Relaxed point defects in LiTaO3 (Pnma)

Each is one defect in a periodic cell, named by the atoms that it adds and removes. Nearby atoms may have rearranged, and its site needn't be the most stable one. Unless it was free, the lattice is the bulk crystal's, which may come from another functional.

Ta in place of one O atom (Li16O47Ta17, charge +1), relaxed in r2SCAN:
80
Lattice="5.076 -8.4988 0 5.076 8.4988 0 5.076 0 9.4037" pbc="T T T"
Li 5.102 4.36 0.147
Ta 2.859 2.123 0.172
Ta 7.936 2.095 0.273
O 1.625 0.85 0.838
O 5.597 6.225 0.862
O 5.704 -2.387 1.044
O 6.67 0.786 0.966
O 6.562 3.29 0.997
O 6.606 -5.067 1.125
O 4.031 -5.069 1.284
O 4.086 3.165 1.342
O 8.168 -1.903 1.424
O 2.959 -1.814 1.369
O 9.18 0.885 1.399
O 4.255 0.536 1.577
Ta 5.475 -6.44 2.127
Ta 5.471 1.969 2.132
Li 7.715 -0.058 2.317
Li 7.51 4.379 2.261
Li 2.414 0.074 2.395
Ta 5.286 -3.833 2.476
Ta 4.567 -1.486 2.526
Ta 9.791 -2.112 2.606
Li 7.96 -4.812 2.676
O 7.075 -6.632 3.285
O 11.145 -0.842 3.285
O 7.127 2.083 3.265
O 6.161 -0.625 3.415
O 6.176 5.165 3.359
O 8.658 -3.386 3.603
O 8.798 5.355 3.601
O 8.675 -0.881 3.714
O 9.638 2.708 3.737
O 4.512 2.2 3.802
O 3.416 -0.603 3.978
Ta 7.171 -2.114 4.302
Ta 7.259 6.429 4.46
Li 5.041 4.165 4.57
Li 10.132 -0.257 4.813
Ta 7.968 -6.546 5.027
Li 5.162 -0.109 4.957
Ta 7.96 2.231 4.973
Li 10.233 4.416 5.121
O 5.632 -2.134 5.593
O 10.735 -1.983 5.621
O 6.628 3.465 5.613
O 6.633 -5.256 5.685
O 11.658 0.747 5.735
O 6.619 0.976 5.759
O 9.14 0.897 5.908
O 9.13 -5.138 6.047
O 8.167 -2.251 6.069
O 8.193 6.152 6.14
O 4.092 0.85 6.187
O 9.17 3.374 6.22
Li 7.608 -0.263 6.794
Ta 10.49 2.038 6.783
Ta 5.415 2.205 6.781
Li 7.605 -4.087 6.872
Li 7.597 4.292 7.064
Li 12.659 0.088 7.226
Ta 9.785 -2.158 7.3
Ta 9.784 6.319 7.342
O 11.115 -3.413 7.991
O 6.083 -0.884 7.973
O 12.127 1.986 7.983
O 7.043 2.49 7.984
O 11.12 5.063 7.986
O 11.161 -0.929 8.104
O 8.631 -0.871 8.311
O 8.578 -3.392 8.436
O 13.716 -0.911 8.403
O 9.626 -6.354 8.502
O 9.553 1.812 8.488
O 8.597 5.07 8.523
Li 10.075 -4.482 9.116
Ta 7.25 -2.102 9.075
Ta 12.349 -2.161 9.156
Li 10.141 0.124 9.257
Li 10.129 8.49 9.356

Ta in place of one O atom (Li16O47Ta17, charge +3), loosely relaxed in r2SCAN:
80
Lattice="5.076 -8.4988 0 5.076 8.4988 0 5.076 0 9.4037" pbc="T T T"
Li 5.079 4.313 0.097
Ta 2.91 1.992 0.22
Ta 7.855 2.18 0.272
O 1.732 0.473 0.756
O 5.656 6.345 0.927
O 6.618 0.862 0.961
O 6.435 3.352 1.04
O 5.745 -2.776 1.11
O 6.424 -5.508 1.2
O 3.745 -4.787 1.161
O 9.151 0.939 1.294
O 3.943 3.264 1.324
O 4.139 0.766 1.436
O 8.184 -2.117 1.459
O 3.116 -1.998 1.458
Li 7.814 -4.092 2.113
Ta 5.379 2.074 2.128
Li 7.34 4.677 2.076
Ta 5.707 -7.222 2.246
Li 2.774 -0.249 2.273
Ta 5.083 -4.645 2.449
Li 7.599 0.103 2.411
Ta 4.745 -2.061 2.64
Ta 9.814 -2.028 2.589
O 11.01 -0.52 3.108
O 7.082 1.968 3.239
O 7.188 -6.598 3.341
O 6.135 -0.932 3.339
O 6.079 5.288 3.378
O 8.56 -3.375 3.682
O 8.642 -0.825 3.747
O 9.616 2.325 3.678
O 8.713 5.002 3.685
O 3.44 -0.897 3.929
O 4.56 2.246 3.85
Ta 7.351 -2.099 4.463
Li 5.043 4.122 4.555
Ta 7.371 6.269 4.603
Li 5.103 -0.039 4.824
Li 10.199 -0.155 4.883
Ta 7.912 2.172 4.939
Ta 7.968 -6.354 5.068
Li 10.118 4.599 5.118
O 6.597 -5.069 5.648
O 5.644 -2.148 5.62
O 10.816 -1.837 5.629
O 6.622 3.462 5.606
O 6.583 0.949 5.716
O 11.665 0.899 5.757
O 9.126 0.913 5.98
O 9.155 -5.027 6.102
O 8.221 -2.017 6.149
O 4.06 0.928 6.148
O 9.135 3.394 6.108
O 8.251 5.998 6.203
Ta 10.449 2.144 6.749
Ta 5.41 2.226 6.789
Li 7.642 -0.074 6.901
Li 7.621 -4.183 7.078
Li 7.648 4.201 7.104
Li 12.679 0.175 7.232
Ta 9.856 -2.041 7.346
Ta 9.887 6.34 7.387
O 6.101 -0.812 7.949
O 11.167 -3.368 7.957
O 12.118 2.188 7.967
O 7.033 2.333 8.012
O 11.222 5.167 8.106
O 11.2 -0.899 8.214
O 8.635 -3.211 8.415
O 13.721 -0.936 8.392
O 8.687 -0.73 8.39
O 9.574 -6.299 8.496
O 9.587 1.958 8.478
O 8.65 5.061 8.524
Li 10.062 -8.275 9.105
Li 10.05 -4.37 9.107
Ta 12.391 -2.213 9.146
Ta 7.322 -1.933 9.133
Li 10.203 0.236 9.277

Ta in place of one O atom (Li16O47Ta17, charge +5), loosely relaxed in r2SCAN:
80
Lattice="5.076 -8.4988 0 5.076 8.4988 0 5.076 0 9.4037" pbc="T T T"
Li 5.081 4.278 0.006
Ta 2.876 1.883 0.165
Ta 7.843 2.181 0.228
O 1.74 0.327 0.776
O 6.464 3.403 0.936
O 6.324 -5.751 1.006
O 6.605 0.92 0.983
O 5.717 6.342 0.993
O 9.14 0.838 1.212
O 3.902 3.275 1.172
O 3.857 -4.927 1.268
O 5.921 -3.029 1.331
O 3.245 -1.949 1.426
O 8.247 -1.874 1.441
O 4.116 0.786 1.473
Ta 5.35 2.165 2.052
Ta 5.604 -7.3 2.169
Li 7.561 -0.091 2.231
Li 2.775 -0.297 2.257
Li 7.396 4.373 2.277
Ta 5.25 -4.736 2.5
Li 8.147 -4.699 2.65
Ta 4.702 -2.076 2.604
Ta 9.812 -1.978 2.595
O 11.069 -0.511 3.138
O 6.934 2.229 3.236
O 6.852 -5.88 3.331
O 6.12 -0.985 3.276
O 6.076 5.301 3.44
O 9.513 2.155 3.589
O 8.901 4.974 3.649
O 8.419 -3.207 3.729
O 8.683 -0.655 3.74
O 4.32 2.496 3.691
O 3.438 -0.929 3.911
Ta 7.448 -1.837 4.605
Li 5.089 4.111 4.615
Ta 7.328 6.298 4.639
Li 5.031 -0.085 4.758
Li 10.243 -0.097 4.898
Ta 7.891 2.102 4.895
Ta 7.884 -6.159 5.048
Li 9.995 4.644 5.241
O 5.702 -2.121 5.553
O 6.579 0.827 5.578
O 11.657 1.008 5.634
O 6.558 3.374 5.642
O 10.926 -1.724 5.749
O 6.509 -4.949 5.764
O 9.128 0.881 5.992
O 4.021 0.978 5.981
O 9.043 3.326 6.042
O 9.107 -5.008 6.121
O 8.348 5.854 6.109
O 8.329 -1.862 6.226
Ta 5.379 2.146 6.731
Ta 10.4 2.147 6.729
Li 7.659 0.131 7.037
Li 12.697 0.243 7.142
Li 7.626 4.178 7.08
Li 7.616 -4.219 7.19
Ta 9.895 6.359 7.343
Ta 9.888 -2.015 7.474
O 6.099 -0.782 7.913
O 7.038 2.043 7.908
O 12.113 2.14 7.93
O 11.189 -3.387 8.031
O 11.245 5.238 8.111
O 13.704 -0.954 8.278
O 9.549 -6.335 8.435
O 11.212 -0.943 8.412
O 8.647 -3.174 8.48
O 8.696 -0.674 8.459
O 9.602 1.966 8.467
O 8.708 5.076 8.477
Li 10.029 -8.262 9.011
Li 10.103 -4.488 9.129
Ta 7.281 -1.872 9.137
Ta 12.458 -2.264 9.19
Li 10.221 0.277 9.32

Ta in place of one O atom (Li16O47Ta17, charge -1), loosely relaxed in r2SCAN:
80
Lattice="5.076 -8.4988 0 5.076 8.4988 0 5.076 0 9.4037" pbc="T T T"
Li 5.11 4.333 0.127
Ta 2.834 2.204 0.237
Ta 7.968 2.12 0.293
O 5.591 6.204 0.848
O 5.678 -2.128 0.947
O 1.574 0.934 0.868
O 6.62 0.836 0.984
O 6.591 3.337 1.014
O 6.656 -4.947 1.066
O 9.13 0.889 1.308
O 4.053 -5.051 1.384
O 8.157 -1.989 1.409
O 2.931 -1.699 1.366
O 4.108 3.255 1.415
O 4.176 0.672 1.55
Ta 5.473 2.03 2.139
Ta 5.434 -6.417 2.261
Ta 5.391 -3.674 2.273
Li 7.718 -0.034 2.288
Li 2.366 0.118 2.383
Ta 4.516 -1.372 2.54
Li 7.564 4.175 2.45
Ta 9.8 -2.15 2.609
Li 7.894 -4.75 2.705
O 7.138 -6.557 3.279
O 11.146 -0.889 3.255
O 7.135 2.194 3.292
O 6.182 5.123 3.341
O 6.144 -0.544 3.424
O 8.851 5.346 3.523
O 8.669 -3.388 3.65
O 8.655 -0.901 3.679
O 9.597 1.807 3.875
O 4.559 2.165 3.856
O 3.37 -0.53 4.031
Ta 7.131 -2.106 4.249
Ta 7.306 6.395 4.427
Li 5.069 4.168 4.608
Li 10.122 -0.084 4.685
Ta 7.976 -6.549 5.027
Li 5.177 -4.135 4.971
Li 5.134 -0.093 4.967
Ta 7.957 2.057 5.026
O 5.633 -2.162 5.569
O 10.757 -2.035 5.594
O 6.615 3.394 5.626
O 6.613 -5.272 5.698
O 11.66 0.742 5.724
O 6.599 0.882 5.793
O 9.116 -5.136 6.059
O 8.16 -2.234 6.075
O 9.123 0.762 6.14
O 9.16 3.296 6.085
O 8.214 6.121 6.12
O 4.096 0.846 6.221
Li 7.596 -0.324 6.835
Ta 10.494 1.998 6.81
Ta 5.422 2.204 6.785
Li 7.607 -4.078 6.85
Li 7.602 4.26 7.03
Li 12.676 0.105 7.211
Ta 9.781 -2.119 7.26
Ta 9.798 6.288 7.332
O 11.125 -3.379 7.982
O 6.085 -0.909 7.986
O 11.165 -0.873 8.031
O 12.139 1.944 7.996
O 7.047 2.454 7.982
O 11.131 5.033 7.965
O 8.629 -0.871 8.337
O 8.601 -3.387 8.445
O 13.726 -0.917 8.382
O 9.621 -6.263 8.498
O 9.572 1.955 8.531
O 8.604 5.06 8.486
Li 10.089 -4.498 9.07
Ta 7.258 -2.115 9.096
Ta 12.344 -2.123 9.109
Li 10.121 0.145 9.274
Li 5.08 0.011 9.374

Ta in place of one O atom (Li16O47Ta17, charge +2, atomic moments summing to 0.7 μB), loosely relaxed in r2SCAN:
80
Lattice="5.076 -8.4988 0 5.076 8.4988 0 5.076 0 9.4037" pbc="T T T"
Ta 2.855 2.137 0.142
Li 5.107 4.355 0.142
Ta 7.928 2.089 0.265
O 1.652 0.843 0.819
O 5.606 6.234 0.877
O 6.671 0.785 0.962
O 6.561 3.287 0.992
O 6.605 -5.079 1.134
O 5.673 -2.406 1.071
O 4.022 -5.077 1.271
O 4.089 3.148 1.328
O 8.16 -1.923 1.441
O 2.989 -1.817 1.38
O 9.178 0.872 1.396
O 4.29 0.5 1.614
Ta 5.483 -6.477 2.116
Ta 5.477 1.967 2.134
Li 7.71 -0.065 2.314
Li 7.479 4.377 2.253
Ta 5.273 -3.89 2.443
Li 2.411 0.084 2.395
Ta 9.805 -2.114 2.602
Ta 4.557 -1.442 2.553
Li 7.987 -4.843 2.663
O 7.068 -6.642 3.278
O 11.136 -0.835 3.279
O 7.128 2.078 3.258
O 6.158 -0.669 3.427
O 6.157 5.164 3.37
O 8.788 5.385 3.543
O 8.621 -3.389 3.609
O 8.675 -0.881 3.722
O 9.653 2.753 3.71
O 4.504 2.206 3.797
O 3.402 -0.593 3.989
Ta 7.235 -2.104 4.351
Ta 7.246 6.43 4.469
Li 5.028 4.159 4.579
Li 10.137 -0.244 4.819
Ta 7.962 -6.549 5.028
Li 5.17 -0.116 4.982
Ta 7.952 2.247 4.968
Li 10.224 4.435 5.106
O 5.636 -2.133 5.597
O 10.733 -1.971 5.628
O 6.619 3.469 5.609
O 6.633 -5.245 5.666
O 11.653 0.753 5.74
O 6.62 0.984 5.758
O 9.14 0.918 5.891
O 9.122 -5.141 6.05
O 8.173 -2.244 6.088
O 8.196 6.14 6.12
O 4.086 0.847 6.186
O 9.168 3.385 6.211
Li 7.618 -0.227 6.816
Ta 10.487 2.055 6.774
Ta 5.4 2.203 6.777
Li 7.608 -4.107 6.895
Li 7.594 4.294 7.057
Li 12.655 0.091 7.231
Ta 9.805 -2.154 7.325
Ta 9.794 6.316 7.338
O 11.122 -3.409 8.008
O 6.087 -0.885 7.972
O 12.122 1.997 7.976
O 7.03 2.511 7.973
O 11.13 5.075 7.996
O 11.166 -0.933 8.124
O 8.635 -0.865 8.316
O 8.582 -3.379 8.444
O 13.713 -0.924 8.4
O 9.625 -6.368 8.504
O 9.544 1.803 8.48
O 8.599 5.067 8.518
Li 10.07 -4.501 9.095
Ta 7.26 -2.087 9.075
Ta 12.359 -2.169 9.17
Li 5.052 0.009 9.334
Li 10.144 0.129 9.26

Ta in place of one O atom (Li16O47Ta17, charge +4, atomic moments summing to 0.6 μB), loosely relaxed in r2SCAN:
80
Lattice="5.076 -8.4988 0 5.076 8.4988 0 5.076 0 9.4037" pbc="T T T"
Li 5.086 4.351 0.093
Ta 2.885 1.939 0.181
Ta 7.858 2.199 0.238
O 1.74 0.4 0.779
O 6.622 0.897 0.93
O 6.458 3.386 0.997
O 5.698 6.322 0.964
O 6.35 -5.644 1.053
O 3.815 -4.85 1.236
O 5.862 -2.912 1.232
O 3.93 3.265 1.204
O 9.158 0.92 1.256
O 3.195 -1.99 1.438
O 8.227 -1.833 1.439
O 4.13 0.771 1.451
Ta 5.378 2.11 2.073
Li 7.382 4.625 2.107
Ta 5.658 -7.256 2.213
Li 2.777 -0.307 2.228
Li 7.575 0.01 2.316
Ta 5.198 -4.683 2.475
Ta 4.724 -2.069 2.626
Ta 9.8 -1.989 2.589
Li 8.122 -4.783 2.671
O 11.035 -0.498 3.129
O 6.971 1.993 3.242
O 6.951 -6.098 3.341
O 6.121 -0.951 3.313
O 6.09 5.306 3.397
O 9.534 2.256 3.619
O 8.525 -3.283 3.661
O 4.384 2.434 3.722
O 8.795 5.003 3.666
O 8.654 -0.746 3.782
O 3.425 -0.901 3.912
Ta 7.391 -1.997 4.528
Li 5.066 4.152 4.586
Ta 7.357 6.275 4.612
Li 5.07 -0.104 4.826
Li 10.21 -0.137 4.904
Ta 7.895 2.128 4.912
Ta 7.913 -6.242 5.069
Li 10.053 4.635 5.181
O 5.659 -2.099 5.592
O 6.585 3.418 5.602
O 6.548 -4.988 5.718
O 10.864 -1.8 5.682
O 6.563 0.892 5.66
O 11.648 0.961 5.688
O 9.114 0.901 5.979
O 9.124 -5.012 6.101
O 4.034 0.964 6.05
O 9.082 3.365 6.075
O 8.266 -1.996 6.18
O 8.3 5.92 6.16
Ta 5.397 2.191 6.748
Ta 10.413 2.155 6.739
Li 7.652 0.054 6.991
Li 7.616 -4.203 7.139
Li 7.635 4.191 7.096
Li 12.669 0.204 7.19
Ta 9.878 -2.056 7.402
Ta 9.883 6.359 7.37
O 6.111 -0.799 7.942
O 7.045 2.182 7.938
O 12.117 2.192 7.938
O 11.177 -3.391 7.997
O 11.227 5.202 8.105
O 11.212 -0.932 8.296
O 13.718 -0.93 8.322
O 8.7 -0.728 8.413
O 9.562 -6.314 8.454
O 8.64 -3.218 8.454
O 9.593 1.93 8.461
O 8.675 5.086 8.524
Li 10.049 -8.269 9.062
Li 10.112 -4.455 9.134
Ta 7.307 -1.921 9.123
Ta 12.423 -2.225 9.191
Li 10.208 0.246 9.284

Ta in place of one Li atom (Li15O48Ta17, charge +4), loosely relaxed in r2SCAN:
80
Lattice="5.076 -8.4988 0 5.076 8.4988 0 5.076 0 9.4037" pbc="T T T"
Li 5.078 -0.005 0.004
Li 5.095 -4.123 0.125
Ta 2.921 2.221 0.237
Ta 7.788 2.2 0.277
O 5.617 -2.243 0.913
O 1.502 0.885 0.943
O 5.614 6.788 0.873
O 6.611 -5.089 0.98
O 6.584 0.901 0.983
O 6.549 3.459 0.972
O 4.057 -5.158 1.326
O 4.019 0.938 1.342
O 3.069 -2.268 1.448
O 8.216 -2.113 1.423
O 4.061 3.452 1.386
O 9.16 0.802 1.486
Ta 5.348 2.18 2.115
Ta 5.425 -6.26 2.17
Li 7.647 -4.271 2.386
Li 7.618 4.251 2.354
Li 2.56 0.122 2.457
Li 7.535 0.055 2.48
Ta 4.785 -2.192 2.657
Ta 9.797 -2.087 2.699
O 7.097 -6.382 3.246
O 7.086 2.148 3.218
O 6.103 -3.457 3.315
O 6.113 -0.938 3.346
O 11.176 -0.844 3.346
O 6.082 5.146 3.264
O 3.576 -0.899 3.696
O 8.627 5.086 3.748
O 8.644 -3.399 3.75
O 8.637 -0.891 3.782
O 4.536 2.143 3.817
O 9.623 2.27 3.814
Ta 7.313 6.369 4.396
Ta 7.306 -2.187 4.459
Li 5.065 0.043 4.624
Li 5.078 -4.248 4.703
Li 5.078 4.252 4.702
Li 10.167 -0.04 4.777
Ta 7.927 2.189 4.943
Ta 7.922 -6.367 5.007
O 5.609 -2.272 5.588
O 10.697 -2.143 5.584
O 6.596 0.894 5.619
O 6.604 -5.087 5.656
O 11.657 0.9 5.705
O 6.588 3.4 5.653
O 9.15 -5.143 6.138
O 4.057 0.845 6.057
O 9.119 0.938 6.057
O 9.128 3.457 6.087
O 8.145 -2.143 6.184
O 8.136 6.384 6.157
Ta 5.434 2.09 6.701
Ta 10.446 2.192 6.747
Li 7.697 -0.058 6.919
Li 7.614 -4.244 7.044
Li 12.672 -0.109 6.953
Li 7.585 4.276 7.015
Ta 9.807 6.261 7.233
Ta 9.884 -2.178 7.287
O 6.071 -0.799 7.913
O 11.172 -3.449 8.017
O 7.015 2.113 7.98
O 12.164 2.258 7.953
O 11.212 -0.936 8.06
O 11.174 5.159 8.076
O 8.684 -3.458 8.427
O 8.646 -0.901 8.422
O 8.621 5.091 8.422
O 9.619 -6.783 8.529
O 13.731 -0.881 8.462
O 9.615 2.249 8.489
Ta 7.442 -2.201 9.125
Ta 12.313 -2.218 9.165
Li 10.138 4.122 9.275
Ta 5.08 0.002 9.401

Ta in place of one Li atom (Li15O48Ta17, charge +3, atomic moments summing to 0.8 μB), loosely relaxed in r2SCAN:
80
Lattice="5.076 -8.4988 0 5.076 8.4988 0 5.076 0 9.4037" pbc="T T T"
Li 5.078 -0.004 0.003
Li 5.086 -4.099 0.109
Ta 2.908 2.204 0.254
Ta 7.843 2.176 0.285
O 5.621 -2.216 0.905
O 5.618 6.722 0.86
O 6.612 -5.074 0.964
O 1.49 0.909 0.98
O 6.596 0.884 0.99
O 6.552 3.421 0.991
O 4.045 -5.098 1.334
O 3.072 -2.259 1.43
O 8.211 -2.09 1.421
O 4.021 0.921 1.352
O 4.06 3.429 1.392
O 9.178 0.872 1.54
Ta 5.368 2.16 2.11
Ta 5.408 -6.221 2.174
Li 7.611 4.271 2.333
Li 7.651 -4.259 2.362
Li 2.547 0.142 2.469
Li 7.55 0.065 2.482
Ta 4.77 -2.188 2.642
Ta 9.809 -2.079 2.676
O 7.091 2.133 3.239
O 7.097 -6.366 3.254
O 6.095 -3.462 3.286
O 6.108 -0.938 3.341
O 11.179 -0.842 3.345
O 6.082 5.147 3.266
O 8.645 -3.395 3.733
O 3.572 -0.897 3.696
O 8.622 5.088 3.74
O 8.637 -0.888 3.771
O 4.542 2.136 3.817
O 9.625 2.315 3.838
Ta 7.301 -2.189 4.441
Ta 7.306 6.367 4.398
Li 5.067 0.048 4.626
Li 5.078 -4.248 4.702
Li 5.078 4.252 4.702
Li 10.164 -0.045 4.775
Ta 7.926 -6.365 5.004
Ta 7.93 2.19 4.961
O 5.607 -2.317 5.564
O 10.69 -2.137 5.585
O 6.596 0.889 5.63
O 6.61 -5.087 5.664
O 11.66 0.898 5.705
O 6.588 3.397 5.67
O 9.15 -5.145 6.136
O 4.054 0.844 6.058
O 9.125 0.939 6.061
O 9.136 3.463 6.115
O 8.135 6.369 6.149
O 8.142 -2.13 6.163
Ta 5.424 2.082 6.724
Ta 10.461 2.188 6.761
Li 7.683 -0.068 6.917
Li 12.685 -0.132 6.94
Li 7.581 4.263 7.039
Li 7.621 -4.265 7.066
Ta 9.824 6.221 7.227
Ta 9.865 -2.158 7.294
O 6.054 -0.872 7.857
O 11.173 -3.427 8.012
O 7.02 2.086 7.983
O 12.16 2.253 7.972
O 11.211 -0.918 8.051
O 11.187 5.099 8.068
O 8.681 -3.42 8.41
O 8.635 -0.883 8.413
O 13.744 -0.906 8.426
O 8.62 5.076 8.439
O 9.614 -6.716 8.541
O 9.61 2.223 8.497
Ta 7.388 -2.175 9.118
Ta 12.325 -2.202 9.148
Li 10.146 4.1 9.293
Ta 5.083 0.004 9.4

One Li vacancy (Li31O96Ta32, charge -1), loosely relaxed in r2SCAN:
159
Lattice="0 8.4988 -9.4037 0 -8.4988 -9.4037 -10.152 8.4988 0" pbc="T T T"
O -3.552 3.362 -17.849
O -1.038 0.876 -17.431
O -7.069 6.432 -17.347
Li -7.616 4.262 -16.464
Ta -5.38 6.387 -16.192
O -3.081 2.131 -15.557
O -9.123 5.113 -15.463
O -4.055 5.118 -15.501
O -9.128 7.632 -15.507
O -1.523 -0.856 -15.071
O -6.587 5.124 -15.076
O -6.593 7.644 -15.055
O -5.616 2.11 -15.006
O -0.534 2.091 -15
Ta -7.916 6.378 -14.372
Ta -2.837 6.373 -14.376
Li 0.001 -4.249 -14.105
Li -5.076 0.001 -14.105
Li -0.001 0.009 -14.118
Li -5.075 4.241 -14.119
Ta -7.317 2.116 -13.836
Ta -2.233 2.115 -13.844
O -9.614 6.4 -13.21
O -4.545 6.367 -13.218
O -3.556 0.862 -13.14
O -8.641 3.378 -13.134
O -3.557 3.38 -13.147
O -8.634 9.364 -13.137
O -8.637 11.886 -13.13
O -1.999 -2.116 -12.651
O -6.091 0.865 -12.715
O -1.017 0.86 -12.71
O -6.098 3.383 -12.722
O -1.025 3.375 -12.727
O -2.004 6.362 -12.669
O -6.095 9.357 -12.715
O -7.083 6.366 -12.648
Ta -9.859 2.131 -12.004
Ta -4.773 2.127 -12.021
Ta -9.851 10.624 -12.018
Li -2.537 0.003 -11.753
Li -7.614 4.245 -11.753
Li -2.53 4.259 -11.766
Li -7.613 8.496 -11.753
Li -7.621 0.033 -11.716
Li -2.554 8.507 -11.749
Ta -5.386 -2.112 -11.478
Ta -0.299 -2.111 -11.489
Ta -5.373 6.367 -11.494
Ta -0.292 6.412 -11.466
O -8.145 2.116 -10.863
O -3.066 2.129 -10.861
O -8.149 10.615 -10.856
O -4.056 -3.379 -10.787
O -4.043 -0.858 -10.786
O -9.132 5.121 -10.798
O -4.055 5.111 -10.798
O -9.129 7.639 -10.785
O -4.081 7.633 -10.8
O -9.132 13.617 -10.8
O -1.516 -3.366 -10.376
O -6.574 -0.853 -10.369
O -1.511 -0.854 -10.368
O -6.594 5.11 -10.364
O -1.512 5.113 -10.365
O -6.6 7.627 -10.366
O -1.555 7.622 -10.398
O -0.556 -6.211 -10.316
O -5.602 2.123 -10.301
O -0.532 2.134 -10.295
O -5.618 10.625 -10.298
Ta -2.84 -2.115 -9.674
Ta -7.914 6.37 -9.669
Ta -2.822 6.379 -9.675
Ta -7.946 14.895 -9.669
Li -0.014 -4.274 -9.424
Li -5.072 0.011 -9.406
Li 0.001 0 -9.403
Li -5.076 4.25 -9.403
Li -5.079 8.489 -9.399
Li -10.137 12.773 -9.382
Ta -2.205 -6.394 -9.137
Ta -7.329 2.121 -9.131
Ta -2.237 2.13 -9.137
Ta -7.311 10.615 -9.132
O -4.533 -2.125 -8.508
O -9.619 6.365 -8.511
O -4.549 6.377 -8.505
O -9.594 14.71 -8.49
O -8.595 0.878 -8.407
O -3.551 0.874 -8.44
O -8.639 3.387 -8.441
O -3.557 3.39 -8.442
O -8.64 9.354 -8.438
O -3.576 9.354 -8.437
O -8.635 11.866 -8.43
O -1.019 -5.117 -8.007
O -6.07 0.867 -8.006
O -1.022 0.861 -8.022
O -6.096 3.389 -8.008
O -1.019 3.379 -8.008
O -6.108 9.358 -8.019
O -6.095 11.878 -8.019
O -2.001 -2.115 -7.95
O -7.085 6.372 -7.945
O -2.005 6.383 -7.943
Ta -9.859 2.088 -7.339
Ta -4.778 2.133 -7.313
Ta -9.852 10.611 -7.317
Ta -4.765 10.611 -7.327
Li -2.539 -4.256 -7.061
Li -7.596 -0.006 -7.057
Li -2.538 0.004 -7.053
Li -2.537 4.255 -7.054
Li -7.614 8.496 -7.053
Li -2.53 8.47 -7.089
Li -7.622 4.241 -7.04
Ta -0.3 -2.124 -6.788
Ta -5.377 6.373 -6.785
Ta -0.292 6.369 -6.802
O -3.069 2.134 -6.158
O -8.153 10.616 -6.154
O -4.056 -0.858 -6.09
O -8.147 2.138 -6.137
O -9.126 5.125 -6.078
O -4.053 5.117 -6.084
O -9.134 7.64 -6.096
O -4.06 7.635 -6.09
O -1.514 -3.386 -5.676
O -1.517 -0.864 -5.669
O -6.594 5.12 -5.659
O -1.51 5.122 -5.672
O -6.595 7.638 -5.666
O -5.606 2.133 -5.587
O -0.537 2.1 -5.597
Ta -7.918 6.385 -4.962
Ta -2.834 6.384 -4.969
Li 0.001 -4.249 -4.701
Li -5.076 0 -4.701
Li -5.076 4.259 -4.687
Li -10.15 8.491 -4.688
Ta -7.314 2.127 -4.43
Ta -2.235 2.122 -4.434
O -3.558 0.856 -3.751
O -9.617 6.409 -3.806
O -4.535 6.389 -3.8
O -3.564 3.376 -3.73
O -8.629 9.356 -3.735
O -1.023 0.867 -3.299
O -6.096 3.382 -3.305
O -1.028 3.387 -3.343
O -7.07 6.367 -3.248
Ta -4.771 2.113 -2.614
Li -2.535 4.237 -2.342
Li -7.612 4.257 -2.342
O -3.082 2.068 -1.459
O -9.112 7.624 -1.375
O -6.6 5.138 -0.957
Li -5.076 4.25 0.001
